Relaxed surfaces of NiVCuO4 (Cmcm)

Miller indices refer to the conventional cell with roughly a = 5.6 Å, b = 8.6 Å, c = 6.2 Å. A slab's termination, or an adsorbate's site, needn't be the most stable one. Unless it was free, the lattice is the bulk crystal's, which may come from another functional.

A (010) slab with CO added as an adsorbate (CCu4Ni4O17V4, net moment 2 μB), relaxed in r2SCAN with the first 18 atoms held:
30
Lattice="5.6574 0 0 0 6.1314 0 0 0 23.3787" pbc="T T F"
O 0 0.218 6.001
O 0 2.848 6.001
Cu 0 4.599 6.103
V 0 1.533 7.008
O 1.494 1.533 8.069
O 4.164 1.533 8.069
Ni 2.829 0.018 8.438
Ni 2.829 3.048 8.438
O 1.477 4.599 8.462
O 4.181 4.599 8.462
V 0 4.598 9.432
Cu 0 1.532 9.575
O 2.829 0.178 10.41
O 2.829 2.888 10.411
O 0 3.243 10.468
O 0 5.953 10.469
Cu 2.829 4.599 11.303
V 2.829 1.533 11.447
O 1.361 1.551 12.415
O 4.293 1.552 12.417
Ni 0.001 3.058 12.415
Ni 0.002 6.121 12.607
O 1.347 4.533 12.786
O 4.314 4.534 12.791
V 2.829 4.548 13.839
C 0.001 0.149 14.542
Cu 2.833 1.581 14.686
O 2.818 5.949 14.724
O 2.831 3.318 14.966
O 5.65 0.048 15.666
